Relaxed structures from a DFT study of O on N's site next to a vacancy of Al in AlN (P63mc)

They can include metastable forms, forms that only their symmetry keeps from distorting, and reference structures, such as a clean host or a free molecule. Many lattices were held, and may come from another functional. Learned potentials proposed many of the starting structures, and made any amorphous part.

A supercell with the defect (79 Al, 79 N and 1 O atoms, charge +1, net moment 3 μB), relaxed in HSE06:
159
Lattice="-12.4285 0 0 6.2142 -5.3817 9.9579 -1.5536 13.4542 0" pbc="T T T"
Al -12.424 1.798 0.011
Al -3.113 1.8 0.013
Al -9.321 7.181 0
Al -3.107 7.169 0.002
Al -10.876 9.868 0.004
Al -7.767 9.869 0.005
Al -4.661 9.858 0.013
Al -1.553 9.858 0.012
Al -12.424 12.563 0.008
Al -9.321 12.561 0.003
Al -6.219 12.564 0.009
Al -3.108 12.557 0.006
N -10.876 -0.895 1.903
N -7.767 -0.897 1.902
N -4.659 -0.894 1.903
N -1.554 -0.896 1.901
N -9.322 1.79 1.898
N -6.213 1.792 1.898
N -3.107 1.797 1.906
N 0 1.793 1.905
N -10.873 4.475 1.881
N -7.771 4.474 1.882
N -4.661 4.485 1.9
N -1.552 4.485 1.899
N -9.321 7.19 1.934
N -6.207 7.18 1.883
N -3.107 7.175 1.901
N -0.006 7.18 1.884
N -10.874 9.867 1.91
N -7.768 9.867 1.911
N -4.66 9.866 1.909
N -1.553 9.866 1.908
Al -10.882 6.273 2.428
Al -7.761 6.273 2.427
Al -10.876 0.898 2.491
Al -7.766 0.899 2.486
Al -4.66 0.901 2.493
Al -1.555 0.897 2.492
Al -9.322 3.583 2.478
Al -6.214 3.585 2.482
Al -3.107 3.591 2.493
Al 0 3.587 2.486
Al -4.66 6.279 2.482
Al -1.554 6.279 2.482
Al -9.321 8.987 2.486
Al -6.212 8.967 2.481
Al -3.107 8.968 2.49
Al -0.001 8.967 2.481
Al -10.876 11.669 2.489
Al -7.766 11.669 2.49
Al -4.66 11.663 2.491
Al -1.555 11.663 2.49
N -7.553 6.148 4.308
N 1.338 6.147 4.308
O -9.322 9.206 4.312
N -9.326 -1.777 4.388
N -6.208 -1.778 4.39
N -3.108 -1.792 4.391
N -0.001 -1.792 4.39
N -7.765 0.901 4.388
N -4.656 0.9 4.392
N -1.558 0.895 4.392
N 1.55 0.899 4.391
N -9.322 3.576 4.386
N -6.208 3.577 4.388
N -3.106 3.592 4.393
N -0.007 3.577 4.39
N -4.654 6.282 4.387
N -1.56 6.282 4.387
N -6.236 8.974 4.386
N -3.107 8.971 4.392
N 0.021 8.975 4.386
Al -7.767 -0.888 4.975
Al -4.654 -0.889 4.98
Al -1.555 -0.897 4.98
Al 1.548 -0.891 4.978
Al -9.322 1.778 4.979
Al -6.208 1.783 4.981
Al -3.106 1.797 4.982
Al -0.008 1.782 4.982
Al -7.771 4.416 5.005
Al 1.556 4.416 5.006
Al -4.659 4.485 4.98
Al -1.555 4.486 4.981
Al -6.169 7.208 5.004
Al -3.107 7.18 4.981
Al -0.045 7.208 5.004
Al -7.762 9.896 4.969
Al -4.662 9.874 4.975
Al -1.553 9.875 4.976
Al 1.548 9.897 4.97
N -6.226 -3.591 6.855
N -3.112 -3.592 6.873
N 0.006 -3.591 6.875
N 3.119 -3.59 6.856
N -7.768 -0.897 6.874
N -4.659 -0.897 6.88
N -1.553 -0.899 6.88
N 1.554 -0.899 6.876
N -6.212 1.79 6.883
N -3.106 1.795 6.884
N -0.002 1.789 6.883
N 3.107 1.793 6.879
N -7.768 4.472 6.887
N -4.661 4.486 6.882
N -1.553 4.487 6.883
N 1.554 4.472 6.888
N -6.21 7.178 6.885
N -3.107 7.176 6.879
N -0.004 7.178 6.886
N 3.107 7.169 7.144
Al -6.215 -1.787 7.46
Al -3.106 -1.797 7.463
Al 0.001 -1.795 7.465
Al 3.107 -1.787 7.463
Al -7.768 0.895 7.467
Al -4.657 0.896 7.471
Al -1.557 0.894 7.471
Al 1.554 0.893 7.467
Al -6.204 3.578 7.474
Al -3.107 3.587 7.471
Al -0.01 3.577 7.475
Al 3.107 3.577 7.488
Al -7.715 6.244 7.493
Al 1.501 6.244 7.494
Al -4.651 6.277 7.476
Al -1.563 6.277 7.477
Al -6.218 8.975 7.471
Al -3.107 8.972 7.467
Al 0.004 8.975 7.472
Al 3.107 9.021 7.498
N -4.665 -4.483 9.366
N -1.553 -4.485 9.366
N 1.558 -4.482 9.367
N 4.66 -4.477 9.384
N -6.217 -1.799 9.358
N -3.107 -1.8 9.359
N 0.003 -1.796 9.363
N 3.107 -1.797 9.363
N -4.658 0.898 9.378
N -1.557 0.897 9.378
N 1.556 0.894 9.365
N 4.659 0.894 9.365
N -6.214 3.59 9.371
N -3.107 3.591 9.377
N -0.001 3.59 9.371
N 3.107 3.586 9.379
N -7.762 6.274 9.383
N -4.661 6.28 9.373
N -1.553 6.28 9.374
N 1.547 6.274 9.384
Al -4.66 -0.907 9.942
Al -1.554 -0.907 9.943
Al -6.221 1.794 9.946
Al 0.006 1.793 9.946
Al -3.106 -3.59 9.955
Al 0 -3.587 9.956
Al 1.553 -0.899 9.955
Al 4.66 -0.899 9.954

A supercell with the defect (79 Al, 79 N and 1 O atoms, charge +1, net moment 1 μB), relaxed in HSE06:
159
Lattice="-12.4285 0 0 6.2142 -5.3817 9.9579 -1.5536 13.4542 0" pbc="T T T"
Al -12.424 1.797 0.01
Al -3.112 1.799 0.011
Al -9.321 7.181 0.001
Al -3.107 7.169 0.002
Al -10.876 9.868 0.004
Al -7.767 9.869 0.005
Al -4.661 9.858 0.011
Al -1.553 9.858 0.011
Al -12.424 12.563 0.007
Al -9.321 12.561 0.003
Al -6.219 12.564 0.008
Al -3.107 12.556 0.005
N -10.877 -0.895 1.902
N -7.767 -0.896 1.902
N -4.659 -0.894 1.903
N -1.554 -0.897 1.901
N -9.322 1.79 1.898
N -6.213 1.792 1.898
N -3.106 1.796 1.905
N -0.001 1.793 1.903
N -10.873 4.475 1.883
N -7.771 4.475 1.884
N -4.661 4.484 1.9
N -1.552 4.484 1.899
N -9.321 7.191 1.935
N -6.208 7.179 1.886
N -3.107 7.175 1.901
N -0.005 7.18 1.886
N -10.875 9.867 1.91
N -7.767 9.867 1.91
N -4.66 9.866 1.908
N -1.553 9.866 1.907
Al -10.88 6.274 2.431
Al -7.762 6.274 2.431
Al -10.876 0.898 2.491
Al -7.766 0.899 2.487
Al -4.66 0.9 2.492
Al -1.555 0.897 2.492
Al -9.322 3.583 2.479
Al -6.214 3.585 2.483
Al -3.107 3.59 2.492
Al 0 3.587 2.486
Al -4.66 6.278 2.483
Al -1.554 6.278 2.483
Al -9.321 8.988 2.485
Al -6.213 8.967 2.481
Al -3.107 8.967 2.49
Al -0.002 8.968 2.481
Al -10.876 11.669 2.489
Al -7.765 11.67 2.49
Al -4.66 11.663 2.491
Al -1.555 11.663 2.49
N 1.343 6.15 4.314
N -7.558 6.15 4.314
O -9.321 9.209 4.311
N -9.326 -1.776 4.388
N -6.208 -1.776 4.39
N -3.108 -1.792 4.39
N -0.001 -1.792 4.389
N -7.765 0.901 4.388
N -4.655 0.9 4.391
N -1.557 0.895 4.392
N 1.549 0.899 4.391
N -9.322 3.576 4.387
N -6.208 3.578 4.388
N -3.106 3.592 4.393
N -0.007 3.577 4.39
N -4.654 6.282 4.388
N -1.559 6.282 4.388
N -6.235 8.974 4.386
N -3.107 8.971 4.392
N 0.021 8.975 4.386
Al -7.767 -0.888 4.975
Al -4.654 -0.888 4.98
Al -1.555 -0.897 4.98
Al 1.548 -0.891 4.978
Al -9.322 1.778 4.979
Al -6.207 1.783 4.981
Al -3.105 1.797 4.982
Al -0.008 1.782 4.982
Al -7.771 4.415 5.006
Al 1.556 4.416 5.007
Al -4.659 4.485 4.981
Al -1.555 4.485 4.982
Al -6.169 7.208 5.005
Al -3.107 7.18 4.981
Al -0.045 7.209 5.005
Al -7.762 9.896 4.968
Al -4.662 9.874 4.975
Al -1.553 9.875 4.976
Al 1.548 9.897 4.968
N -6.225 -3.591 6.854
N -3.112 -3.592 6.873
N 0.005 -3.591 6.875
N 3.119 -3.591 6.855
N -7.768 -0.897 6.874
N -4.659 -0.898 6.88
N -1.553 -0.899 6.881
N 1.553 -0.9 6.877
N -6.211 1.789 6.883
N -3.106 1.795 6.885
N -0.002 1.788 6.884
N 3.107 1.792 6.879
N -7.768 4.469 6.888
N -4.661 4.486 6.882
N -1.552 4.486 6.883
N 1.554 4.47 6.888
N -6.208 7.177 6.886
N -3.107 7.176 6.879
N -0.005 7.178 6.886
N 3.107 7.164 7.13
Al -6.215 -1.788 7.46
Al -3.106 -1.797 7.463
Al 0.001 -1.795 7.466
Al 3.107 -1.787 7.463
Al -7.768 0.894 7.467
Al -4.656 0.895 7.472
Al -1.557 0.893 7.472
Al 1.554 0.892 7.468
Al -6.204 3.577 7.475
Al -3.107 3.587 7.472
Al -0.01 3.576 7.475
Al 3.107 3.575 7.488
Al -7.715 6.242 7.489
Al 1.501 6.242 7.49
Al -4.65 6.277 7.477
Al -1.563 6.277 7.477
Al -6.218 8.974 7.471
Al -3.107 8.972 7.467
Al 0.004 8.975 7.472
Al 3.107 9.019 7.492
N -4.665 -4.483 9.366
N -1.553 -4.485 9.366
N 1.558 -4.482 9.367
N 4.66 -4.48 9.379
N -6.217 -1.799 9.358
N -3.107 -1.8 9.36
N 0.003 -1.796 9.364
N 3.107 -1.797 9.363
N -4.657 0.897 9.378
N -1.557 0.897 9.378
N 1.556 0.894 9.366
N 4.659 0.894 9.365
N -6.213 3.589 9.371
N -3.107 3.591 9.377
N -0.001 3.59 9.372
N 3.107 3.585 9.379
N -7.763 6.273 9.38
N -4.66 6.28 9.374
N -1.553 6.28 9.374
N 1.548 6.274 9.381
Al -4.66 -0.906 9.943
Al -1.554 -0.907 9.944
Al -6.22 1.793 9.947
Al 0.006 1.792 9.947
Al -3.106 -3.59 9.956
Al 0 -3.587 9.956
Al 1.554 -0.899 9.956
Al 4.66 -0.9 9.955
